Relaxed structures from a DFT study of Se on N's site at the coherent twin boundary on (111) in BN (F-43m)

They can include metastable forms and reference structures, such as a clean host or a free molecule. Learned potentials proposed many of the starting structures, and made any amorphous part.

A guest at one site (B192N191Se, charge +1), relaxed in r2SCAN:
384
Lattice="7.6573 -4.4209 0 0 8.8419 0 0 0 33.382" pbc="T T T"
N 3.828 -2.211 1.53
N 6.381 -2.211 1.53
N 0 0 1.53
N 2.552 0 1.53
N 5.104 0 1.53
N 1.276 2.21 1.53
N 3.828 2.21 1.53
N 6.381 2.21 1.53
N 0 4.421 1.53
N 2.552 4.421 1.53
N 5.104 4.421 1.53
N 1.276 6.631 1.53
B 5.104 -2.947 2.043
B 1.276 -0.737 2.043
B 3.828 -0.737 2.043
B 6.381 -0.737 2.043
B 0 1.474 2.043
B 2.552 1.474 2.043
B 5.105 1.473 2.043
B 1.276 3.684 2.043
B 3.828 3.684 2.043
B 6.381 3.684 2.043
B 0 5.894 2.043
B 2.552 5.894 2.043
N 5.104 -2.947 3.612
N 1.276 -0.737 3.612
N 3.828 -0.737 3.612
N 6.38 -0.737 3.612
N 0 1.474 3.612
N 2.553 1.474 3.612
N 5.105 1.473 3.612
N 1.276 3.683 3.612
N 3.828 3.684 3.612
N 6.381 3.684 3.612
N 0 5.893 3.612
N 2.552 5.894 3.612
B 6.38 -3.684 4.123
B 2.552 -1.474 4.124
B 5.103 -1.473 4.123
B 1.277 0.737 4.123
B 3.829 0.737 4.123
B 6.381 0.735 4.123
B 0 2.947 4.124
B 2.553 2.948 4.123
B 5.104 2.947 4.124
B 1.276 5.156 4.123
B 3.827 5.158 4.123
B 0 7.367 4.123
N 6.379 -3.683 5.693
N 2.552 -1.474 5.695
N 5.102 -1.473 5.695
N 1.278 0.738 5.693
N 3.83 0.738 5.695
N 6.381 0.734 5.695
N 0 2.948 5.695
N 2.554 2.948 5.695
N 5.104 2.947 5.695
N 1.276 5.155 5.695
N 3.826 5.159 5.695
N 0 7.366 5.693
B 3.827 -2.21 6.207
B 6.377 -2.208 6.202
B 0 0 6.198
B 2.556 0.002 6.202
B 5.104 0 6.207
B 1.28 2.213 6.202
B 3.829 2.211 6.207
B 6.38 2.206 6.202
B 0 4.42 6.207
B 2.552 4.421 6.207
B 5.1 4.423 6.202
B 1.276 6.627 6.202
N 3.828 -2.211 7.785
N 6.375 -2.205 7.772
N 0 0 7.766
N 2.56 0.001 7.772
N 5.104 0 7.785
N 1.281 2.216 7.772
N 3.828 2.21 7.785
N 6.378 2.203 7.772
N 0 4.421 7.785
N 2.552 4.421 7.785
N 5.097 4.422 7.772
N 1.278 6.624 7.772
B 5.102 -2.946 8.296
B 1.298 -0.75 8.262
B 3.832 -0.737 8.3
B 6.379 -0.734 8.3
B 0 1.499 8.262
B 2.554 1.475 8.296
B 5.102 1.47 8.3
B 1.277 3.687 8.3
B 3.824 3.684 8.3
B 6.358 3.671 8.262
B 0 5.892 8.296
B 2.554 5.891 8.3
N 1.302 -0.752 9.835
N 0 1.503 9.835
N 6.355 3.669 9.835
N 5.1 -2.945 9.892
N 3.831 -0.735 9.893
N 6.378 -0.735 9.893
N 2.557 1.476 9.892
N 5.104 1.47 9.893
N 1.279 3.685 9.893
N 3.825 3.686 9.893
N 0 5.889 9.892
N 2.552 5.891 9.893
B 0 0 10.133
B 3.822 -2.207 10.418
B 6.364 -2.199 10.405
B 2.571 0.008 10.405
B 5.104 0 10.417
B 1.292 2.222 10.405
B 3.835 2.214 10.418
B 6.379 2.19 10.405
B 0 4.413 10.418
B 2.552 4.421 10.417
B 5.086 4.429 10.405
B 1.278 6.611 10.405
N 3.818 -2.205 11.994
N 6.34 -2.164 11.999
Se 0 0 11.986
N 2.613 0.011 11.999
N 5.104 0 11.994
N 3.839 2.216 11.994
N 6.36 2.152 11.999
N 1.316 2.257 11.999
N 0 4.409 11.994
N 2.552 4.421 11.994
N 5.043 4.432 11.999
N 1.296 6.573 11.999
B 2.562 -1.48 12.532
B 5.078 -1.443 12.524
B 3.868 0.744 12.524
B 6.367 0.698 12.524
B 5.094 2.941 12.532
B 0 2.959 12.532
B 2.578 2.978 12.524
B 1.289 5.119 12.524
B 3.788 5.165 12.524
B 6.156 -3.555 12.614
B 1.501 0.866 12.614
B 0 7.108 12.614
N 6.34 -3.661 14.132
N 2.551 -1.473 14.089
N 5.093 -1.467 14.093
N 3.84 0.743 14.093
N 6.38 0.724 14.093
N 1.316 0.76 14.132
N 0 2.946 14.089
N 5.105 2.948 14.089
N 2.563 2.954 14.093
N 1.276 5.145 14.093
N 3.817 5.164 14.093
N 0 7.321 14.132
B 1.291 -0.746 14.633
B 3.829 -0.731 14.623
B 6.375 -0.74 14.623
B 0 1.491 14.633
B 5.11 1.47 14.623
B 1.282 3.681 14.623
B 3.828 3.69 14.623
B 6.366 3.675 14.633
B 2.547 5.891 14.623
B 5.076 -2.931 14.653
B 2.58 1.49 14.653
B 0 5.862 14.653
N 5.092 -2.941 16.19
N 1.277 -0.738 16.177
N 3.826 -0.734 16.176
N 6.379 -0.741 16.176
N 0 1.475 16.177
N 2.564 1.48 16.19
N 5.108 1.474 16.176
N 1.277 3.68 16.176
N 3.831 3.687 16.176
N 6.379 3.683 16.177
N 0 5.88 16.19
N 2.548 5.895 16.176
B 3.822 -2.207 16.712
B 6.377 -2.209 16.709
B 0 0 16.704
B 2.556 0.002 16.709
B 5.104 0 16.705
B 1.279 2.212 16.709
B 3.835 2.214 16.712
B 6.381 2.206 16.709
B 0 4.413 16.712
B 2.552 4.421 16.705
B 5.101 4.423 16.709
B 1.276 6.627 16.709
N 3.825 -2.209 18.259
N 6.38 -2.211 18.257
N 0 0 18.254
N 2.552 0 18.257
N 5.104 0 18.255
N 1.276 2.21 18.257
N 3.832 2.212 18.259
N 6.381 2.21 18.257
N 0 4.417 18.259
N 2.552 4.421 18.255
N 5.104 4.421 18.257
N 1.276 6.631 18.257
B 6.381 -3.684 18.783
B 2.551 -1.473 18.786
B 5.103 -1.473 18.784
B 1.276 0.737 18.783
B 3.829 0.737 18.784
B 6.381 0.735 18.784
B 0 2.946 18.786
B 2.553 2.948 18.784
B 5.105 2.948 18.786
B 1.276 5.156 18.784
B 3.827 5.158 18.784
B 0 7.368 18.783
N 6.381 -3.684 20.335
N 2.551 -1.474 20.336
N 5.104 -1.474 20.335
N 1.276 0.736 20.335
N 3.829 0.737 20.335
N 6.381 0.736 20.335
N 0 2.946 20.336
N 2.552 2.947 20.335
N 5.105 2.947 20.336
N 1.276 5.157 20.335
N 3.828 5.158 20.335
N 0 7.368 20.335
B 5.104 -2.948 20.86
B 1.276 -0.737 20.861
B 3.828 -0.737 20.861
B 6.381 -0.737 20.861
B 0 1.473 20.861
B 2.552 1.473 20.86
B 5.105 1.473 20.861
B 1.276 3.684 20.861
B 3.828 3.684 20.861
B 6.381 3.684 20.861
B 0 5.894 20.86
B 2.552 5.894 20.861
N 5.105 -2.948 22.413
N 1.276 -0.737 22.414
N 3.828 -0.737 22.413
N 6.381 -0.737 22.413
N 0 1.473 22.414
N 2.552 1.473 22.413
N 5.105 1.473 22.413
N 1.276 3.684 22.413
N 3.828 3.684 22.413
N 6.381 3.684 22.414
N 0 5.894 22.413
N 2.552 5.894 22.413
B 3.828 -2.211 22.937
B 6.381 -2.211 22.937
B 0 0 22.937
B 2.552 0 22.937
B 5.104 0 22.937
B 1.276 2.21 22.937
B 3.828 2.21 22.937
B 6.381 2.21 22.937
B 0 4.421 22.937
B 2.552 4.421 22.937
B 5.105 4.421 22.937
B 1.276 6.631 22.937
N 3.828 -2.211 24.491
N 6.381 -2.211 24.492
N 0 0 24.492
N 2.552 0 24.492
N 5.104 0 24.492
N 1.276 2.21 24.492
N 3.828 2.21 24.491
N 6.381 2.21 24.492
N 0 4.421 24.491
N 2.552 4.421 24.492
N 5.105 4.421 24.492
N 1.276 6.631 24.492
B 6.381 -3.684 25.018
B 2.552 -1.474 25.018
B 5.104 -1.474 25.018
B 1.276 0.737 25.018
B 3.828 0.737 25.018
B 6.381 0.737 25.018
B 0 2.947 25.018
B 2.552 2.947 25.018
B 5.105 2.947 25.018
B 1.276 5.158 25.018
B 3.828 5.158 25.018
B 0 7.368 25.018
N 6.381 -3.684 26.588
N 2.552 -1.474 26.588
N 5.104 -1.474 26.588
N 1.276 0.737 26.588
N 3.828 0.737 26.588
N 6.381 0.737 26.588
N 0 2.947 26.588
N 2.552 2.947 26.588
N 5.105 2.947 26.588
N 1.276 5.158 26.588
N 3.828 5.158 26.588
N 0 7.368 26.588
B 3.828 -2.211 27.111
B 6.381 -2.211 27.111
B 0 0 27.111
B 2.552 0 27.111
B 5.105 0 27.111
B 1.276 2.21 27.111
B 3.828 2.21 27.111
B 6.381 2.21 27.111
B 0 4.421 27.111
B 2.552 4.421 27.111
B 5.104 4.421 27.111
B 1.276 6.631 27.111
N 3.828 -2.211 28.669
N 6.381 -2.211 28.669
N 0 0 28.669
N 2.552 0 28.669
N 5.105 0 28.669
N 1.276 2.21 28.669
N 3.828 2.21 28.669
N 6.381 2.21 28.669
N 0 4.421 28.669
N 2.552 4.421 28.669
N 5.104 4.421 28.669
N 1.276 6.631 28.669
B 5.104 -2.947 29.188
B 1.276 -0.737 29.188
B 3.828 -0.737 29.188
B 6.381 -0.737 29.188
B 0 1.473 29.188
B 2.552 1.473 29.188
B 5.105 1.473 29.188
B 1.276 3.684 29.188
B 3.828 3.684 29.188
B 6.381 3.684 29.188
B 0 5.894 29.188
B 2.552 5.894 29.188
N 5.104 -2.947 30.75
N 1.276 -0.737 30.75
N 3.828 -0.737 30.75
N 6.381 -0.737 30.75
N 0 1.473 30.75
N 2.552 1.473 30.75
N 5.105 1.473 30.75
N 1.276 3.684 30.75
N 3.828 3.684 30.75
N 6.381 3.684 30.75
N 0 5.894 30.75
N 2.552 5.894 30.75
B 6.381 -3.684 31.266
B 2.552 -1.474 31.266
B 5.104 -1.474 31.266
B 1.276 0.737 31.266
B 3.828 0.737 31.266
B 6.381 0.737 31.266
B 0 2.947 31.266
B 2.552 2.947 31.266
B 5.105 2.947 31.266
B 1.276 5.158 31.266
B 3.828 5.158 31.266
B 0 7.368 31.266
N 6.381 -3.684 32.831
N 2.552 -1.474 32.831
N 5.104 -1.474 32.831
N 1.276 0.737 32.831
N 3.828 0.737 32.831
N 6.381 0.737 32.831
N 0 2.947 32.831
N 2.552 2.947 32.831
N 5.105 2.947 32.831
N 1.276 5.158 32.831
N 3.828 5.158 32.831
N 0 7.368 32.831
B 3.828 -2.211 33.346
B 6.381 -2.211 33.346
B 0 0 33.346
B 2.552 0 33.346
B 5.104 0 33.346
B 1.276 2.21 33.346
B 3.828 2.21 33.346
B 6.381 2.21 33.346
B 0 4.421 33.346
B 2.552 4.421 33.346
B 5.104 4.421 33.346
B 1.276 6.631 33.346

A guest at one site (B192N191Se, charge +1), relaxed in r2SCAN:
384
Lattice="7.6573 -4.4209 0 0 8.8419 0 0 0 33.382" pbc="T T T"
N 6.371 -2.204 1.516
N 2.557 -0.003 1.518
N 5.105 0.001 1.532
N 7.657 -0.001 1.532
N 1.277 2.215 1.518
N 3.84 2.217 1.516
N 6.383 2.21 1.532
N 2.554 4.42 1.532
N 5.106 4.422 1.532
N 7.654 4.418 1.518
N 1.277 6.619 1.516
N 3.828 6.631 1.532
B 7.637 -2.935 2.005
B 3.831 -0.738 2.041
B 6.379 -0.734 2.042
B 2.574 1.486 2.005
B 5.109 1.475 2.042
B 1.277 3.687 2.041
B 3.832 3.686 2.042
B 6.379 3.683 2.041
B 0 5.891 2.042
B 2.554 5.891 2.042
B 5.102 5.896 2.042
B 1.277 8.08 2.005
N 7.633 -2.933 3.565
N 3.834 -0.74 3.625
N 6.381 -0.735 3.624
N 2.578 1.488 3.565
N 5.108 1.473 3.624
N 7.656 1.471 3.624
N 1.277 3.689 3.625
N 3.83 3.686 3.624
N 6.377 3.681 3.625
N 2.554 5.892 3.624
N 5.103 5.894 3.624
N 1.277 8.076 3.565
B 1.277 0.737 3.867
B 5.111 -1.477 4.147
B 7.656 -1.454 4.133
B 3.848 0.728 4.133
B 6.381 0.737 4.144
B 5.099 2.944 4.147
B 7.641 2.935 4.133
B 2.555 2.967 4.133
B 6.363 5.149 4.133
B 1.277 5.164 4.147
B 3.829 5.158 4.144
B 2.569 7.356 4.133
N 5.116 -1.48 5.724
N 7.637 -1.415 5.729
Se 1.277 0.737 5.718
N 3.89 0.726 5.729
N 6.381 0.737 5.723
N 5.095 2.941 5.724
N 7.618 2.9 5.729
N 2.574 3.006 5.729
N 6.32 5.146 5.729
N 1.277 5.17 5.724
N 3.829 5.157 5.723
N 2.593 7.321 5.729
B 6.371 -2.205 6.262
B 2.778 -0.131 6.343
B 5.145 -0.008 6.254
B 7.644 0.038 6.254
B 3.84 2.216 6.262
B 6.355 2.179 6.254
B 1.277 2.471 6.343
B 7.432 4.29 6.343
B 5.065 4.413 6.254
B 2.566 4.459 6.254
B 1.277 6.619 6.262
B 3.855 6.6 6.254
N 3.84 -2.218 7.823
N 6.382 -2.211 7.819
N 5.117 -0.006 7.823
N 3.828 2.21 7.819
N 6.371 2.203 7.823
N 0 4.434 7.823
N 2.554 4.434 7.823
N 5.094 4.415 7.823
N 1.277 6.632 7.819
N 2.593 -0.024 7.86
N 1.277 2.257 7.86
N 7.617 4.397 7.86
B 7.643 -2.939 8.366
B 3.857 -0.753 8.387
B 6.387 -0.733 8.358
B 2.568 1.482 8.366
B 5.106 1.466 8.358
B 7.651 1.476 8.358
B 1.277 3.716 8.387
B 3.823 3.688 8.358
B 6.353 3.668 8.387
B 2.559 5.897 8.358
B 5.104 5.887 8.358
B 1.277 8.088 8.366
N 7.656 -2.947 9.922
N 3.84 -0.744 9.936
N 6.385 -0.737 9.923
N 2.554 1.474 9.922
N 5.103 1.47 9.923
N 7.656 1.477 9.923
N 1.277 3.697 9.936
N 3.825 3.684 9.923
N 6.37 3.677 9.936
N 2.555 5.898 9.923
N 5.107 5.891 9.923
N 1.277 8.103 9.922
B 6.381 -2.21 10.455
B 2.556 -0.002 10.456
B 5.11 -0.002 10.46
B 7.657 0.005 10.46
B 1.277 2.214 10.456
B 3.83 2.211 10.455
B 6.378 2.207 10.46
B 2.554 4.426 10.46
B 5.1 4.419 10.46
B 7.654 4.419 10.456
B 1.277 6.63 10.455
B 3.833 6.628 10.46
N 6.382 -2.211 12.004
N 0 0 12.003
N 2.553 0 12.003
N 5.107 0 12.007
N 1.277 2.211 12.003
N 3.829 2.21 12.004
N 6.381 2.208 12.007
N -0.001 4.422 12.007
N 2.554 4.422 12.007
N 5.103 4.421 12.007
N 1.277 6.631 12.004
N 3.83 6.629 12.007
B 6.381 -3.684 12.532
B 2.553 -1.475 12.532
B 5.106 -1.474 12.533
B 1.277 0.737 12.531
B 3.83 0.737 12.532
B 6.381 0.737 12.536
B 0 2.948 12.532
B 2.553 2.948 12.532
B 5.105 2.947 12.533
B 1.277 5.158 12.533
B 3.829 5.158 12.536
B 0 7.367 12.532
N 6.382 -3.684 14.083
N 2.553 -1.474 14.083
N 5.106 -1.474 14.084
N 1.277 0.737 14.082
N 3.829 0.737 14.083
N 6.381 0.737 14.085
N 0 2.947 14.083
N 2.553 2.947 14.083
N 5.105 2.947 14.084
N 1.277 5.158 14.084
N 3.829 5.158 14.085
N 0 7.368 14.083
B 5.105 -2.948 14.609
B 1.277 -0.737 14.608
B 3.829 -0.737 14.608
B 6.382 -0.737 14.609
B 0 1.473 14.608
B 2.553 1.473 14.608
B 5.105 1.473 14.609
B 1.277 3.684 14.608
B 3.829 3.684 14.609
B 6.381 3.684 14.608
B 0 5.895 14.609
B 2.553 5.895 14.609
N 5.105 -2.948 16.162
N 1.277 -0.737 16.161
N 3.829 -0.737 16.161
N 6.382 -0.737 16.162
N 0.001 1.473 16.161
N 2.553 1.473 16.161
N 5.105 1.473 16.162
N 1.277 3.684 16.161
N 3.829 3.684 16.162
N 6.381 3.684 16.161
N 0 5.895 16.162
N 2.553 5.895 16.162
B 3.829 -2.211 16.685
B 6.382 -2.211 16.685
B 0 0 16.685
B 2.553 0 16.685
B 5.105 0 16.685
B 1.277 2.21 16.685
B 3.829 2.21 16.685
B 6.381 2.21 16.685
B 0 4.421 16.685
B 2.553 4.421 16.685
B 5.105 4.421 16.685
B 1.277 6.631 16.685
N 3.829 -2.211 18.24
N 6.382 -2.211 18.24
N 0 0 18.24
N 2.553 0 18.24
N 5.105 0 18.24
N 1.277 2.21 18.24
N 3.829 2.21 18.24
N 6.381 2.21 18.24
N 0 4.421 18.24
N 2.553 4.421 18.24
N 5.105 4.421 18.24
N 1.277 6.631 18.24
B 6.382 -3.684 18.762
B 2.553 -1.474 18.762
B 5.105 -1.474 18.762
B 1.277 0.737 18.762
B 3.829 0.737 18.762
B 6.381 0.737 18.762
B 0 2.947 18.762
B 2.553 2.947 18.762
B 5.105 2.947 18.762
B 1.277 5.158 18.762
B 3.829 5.158 18.762
B 0 7.368 18.762
N 6.382 -3.684 20.319
N 2.553 -1.474 20.319
N 5.105 -1.474 20.319
N 1.277 0.737 20.319
N 3.829 0.737 20.319
N 6.381 0.737 20.319
N 0 2.947 20.319
N 2.553 2.947 20.319
N 5.105 2.947 20.319
N 1.277 5.158 20.319
N 3.829 5.158 20.319
N 0 7.368 20.319
B 5.105 -2.948 20.839
B 1.277 -0.737 20.839
B 3.829 -0.737 20.839
B 6.382 -0.737 20.839
B 0 1.473 20.839
B 2.553 1.473 20.839
B 5.105 1.473 20.839
B 1.277 3.684 20.839
B 3.829 3.684 20.839
B 6.381 3.684 20.839
B 0 5.894 20.839
B 2.553 5.894 20.839
N 5.105 -2.948 22.399
N 1.277 -0.737 22.399
N 3.829 -0.737 22.399
N 6.381 -0.737 22.399
N 0 1.473 22.399
N 2.553 1.473 22.399
N 5.105 1.473 22.399
N 1.277 3.684 22.399
N 3.829 3.684 22.399
N 6.381 3.684 22.399
N 0 5.894 22.399
N 2.553 5.894 22.399
B 3.829 -2.211 22.917
B 6.381 -2.211 22.917
B 0 0 22.917
B 2.553 0 22.917
B 5.105 0 22.917
B 1.277 2.21 22.917
B 3.829 2.21 22.917
B 6.381 2.21 22.917
B 0 4.421 22.917
B 2.553 4.421 22.917
B 5.105 4.421 22.917
B 1.277 6.631 22.917
N 3.829 -2.211 24.478
N 6.381 -2.211 24.478
N 0 0 24.478
N 2.553 0 24.478
N 5.105 0 24.478
N 1.277 2.21 24.478
N 3.829 2.21 24.478
N 6.381 2.21 24.478
N 0 4.421 24.478
N 2.553 4.421 24.478
N 5.105 4.421 24.478
N 1.277 6.631 24.478
B 6.381 -3.684 24.999
B 2.553 -1.474 24.999
B 5.105 -1.474 24.999
B 1.277 0.737 24.999
B 3.829 0.737 24.999
B 6.381 0.737 24.999
B 0 2.947 24.999
B 2.553 2.947 24.999
B 5.105 2.947 24.999
B 1.277 5.158 24.999
B 3.829 5.158 24.999
B 0 7.368 24.999
N 6.381 -3.684 26.576
N 2.553 -1.474 26.576
N 5.105 -1.474 26.576
N 1.277 0.737 26.576
N 3.829 0.737 26.576
N 6.381 0.737 26.576
N 0 2.947 26.576
N 2.553 2.947 26.576
N 5.105 2.947 26.576
N 1.277 5.157 26.576
N 3.829 5.158 26.576
N 0 7.368 26.576
B 3.829 -2.211 27.094
B 6.381 -2.211 27.094
B 0 0 27.094
B 2.553 0 27.094
B 5.105 0 27.094
B 1.277 2.21 27.094
B 3.829 2.21 27.094
B 6.382 2.21 27.094
B 0 4.421 27.094
B 2.553 4.421 27.094
B 5.105 4.421 27.094
B 1.277 6.631 27.094
N 3.829 -2.211 28.659
N 6.381 -2.211 28.659
N 0.001 0 28.659
N 2.553 0 28.659
N 5.105 0 28.659
N 1.277 2.21 28.659
N 3.829 2.21 28.659
N 6.382 2.21 28.659
N 0 4.421 28.659
N 2.553 4.421 28.659
N 5.105 4.421 28.659
N 1.277 6.631 28.659
B 5.105 -2.947 29.172
B 1.277 -0.737 29.172
B 3.829 -0.737 29.172
B 6.381 -0.737 29.172
B 0 1.473 29.172
B 2.553 1.473 29.172
B 5.106 1.474 29.172
B 1.277 3.684 29.172
B 3.829 3.684 29.172
B 6.382 3.684 29.172
B 0 5.894 29.172
B 2.553 5.894 29.172
N 5.105 -2.947 30.741
N 1.277 -0.737 30.741
N 3.829 -0.737 30.74
N 6.381 -0.737 30.741
N 0 1.474 30.741
N 2.553 1.474 30.741
N 5.106 1.474 30.741
N 1.277 3.683 30.74
N 3.83 3.684 30.741
N 6.382 3.684 30.74
N 0 5.893 30.741
N 2.553 5.893 30.741
B 6.381 -3.684 31.252
B 2.553 -1.475 31.252
B 5.103 -1.473 31.252
B 1.277 0.737 31.252
B 3.83 0.737 31.252
B 6.381 0.737 31.254
B 0 2.948 31.252
B 2.554 2.948 31.252
B 5.107 2.948 31.252
B 1.277 5.155 31.252
B 3.829 5.158 31.254
B 0 7.367 31.252
N 6.38 -3.683 32.822
N 5.102 -1.472 32.823
N 7.656 -1.473 32.822
N 1.277 0.737 32.822
N 3.831 0.738 32.822
N 6.381 0.737 32.827
N 2.555 2.948 32.822
N 5.109 2.949 32.823
N 1.277 5.154 32.823
N 3.829 5.158 32.827
N 0 7.366 32.822
N 2.553 7.366 32.822
B 3.828 -2.211 33.336
B 6.375 -2.207 33.329
B 2.555 -0.002 33.33
B 5.105 0.001 33.336
B 1.277 2.213 33.33
B 3.835 2.214 33.329
B 6.383 2.21 33.336
B 0 4.42 33.336
B 2.554 4.42 33.336
B 5.106 4.422 33.336
B 7.655 4.419 33.33
B 1.277 6.624 33.329
